Relaxed crystal structures

NdNiSb (P63/mmc), relaxed in r2SCAN:
{"group": "P6_3/mmc", "cell": {"a": 4.343, "c": 8.343}, "sites": [["Nd", "2a", 0, 0, 0], ["Ni", "2c", "1/3", "2/3", 0.25], ["Sb", "2d", "1/3", "2/3", 0.75]]}

NdNiSn2 (Cmcm), relaxed in r2SCAN:
{"group": "Cmcm", "cell": {"a": 4.444, "b": 18.226, "c": 4.505}, "sites": [["Nd", "4c", 0, 0.1093, 0.25], ["Ni", "4c", 0, 0.3183, 0.25], ["Sn", "4c", 0, 0.4529, 0.25], ["Sn", "4c", 0, 0.7491, 0.25]]}

NdNi2Sn2 (P4/nmm), relaxed in r2SCAN:
{"group": "P4/nmm", "origin": 2, "cell": {"a": 4.416, "c": 10.122}, "sites": [["Nd", "2c", 0.25, 0.25, 0.2613], ["Ni", "2b", 0.75, 0.25, 0.5], ["Ni", "2c", 0.25, 0.25, 0.8724], ["Sn", "2a", 0.75, 0.25, 0], ["Sn", "2c", 0.25, 0.25, 0.6249]]}

NdNiPbSn (Cmcm), relaxed in r2SCAN:
{"group": "Cmcm", "cell": {"a": 4.487, "b": 18.455, "c": 4.59}, "sites": [["Nd", "4c", 0, 0.1141, 0.25], ["Ni", "4c", 0, 0.3135, 0.25], ["Pb", "4c", 0, 0.4501, 0.25], ["Sn", "4c", 0, 0.7484, 0.25]]}

NdNiIn2 (Cmcm), relaxed in r2SCAN:
{"group": "Cmcm", "cell": {"a": 4.38, "b": 10.78, "c": 7.362}, "sites": [["Nd", "4c", 0, 0.4348, 0.25], ["Ni", "4c", 0, 0.7135, 0.25], ["In", "8f", 0, 0.1487, 0.0508]]}

NdNi2SnSb (P4/nmm), relaxed in r2SCAN:
{"group": "P4/nmm", "origin": 2, "cell": {"a": 4.368, "c": 10.248}, "sites": [["Nd", "2c", 0.25, 0.25, 0.2606], ["Ni", "2b", 0.75, 0.25, 0.5], ["Ni", "2c", 0.25, 0.25, 0.8694], ["Sn", "2a", 0.75, 0.25, 0], ["Sb", "2c", 0.25, 0.25, 0.6268]]}

NdNiSn2 (Cmcm), relaxed in r2SCAN:
{"group": "Cmcm", "cell": {"a": 4.256, "b": 11.563, "c": 7.242}, "sites": [["Nd", "4c", 0, 0.435, 0.25], ["Ni", "4c", 0, 0.6992, 0.25], ["Sn", "8f", 0, 0.1494, 0.0449]]}

NdNiSn2 (Cmmm), relaxed in r2SCAN:
{"group": "Cmmm", "cell": {"a": 4.489, "b": 18.263, "c": 4.459}, "sites": [["Nd", "4j", 0, 0.3553, 0.5], ["Ni", "4i", 0, 0.0697, 0], ["Sn", "4i", 0, 0.2037, 0], ["Sn", "2b", 0.5, 0, 0], ["Sn", "2d", 0, 0, 0.5]]}
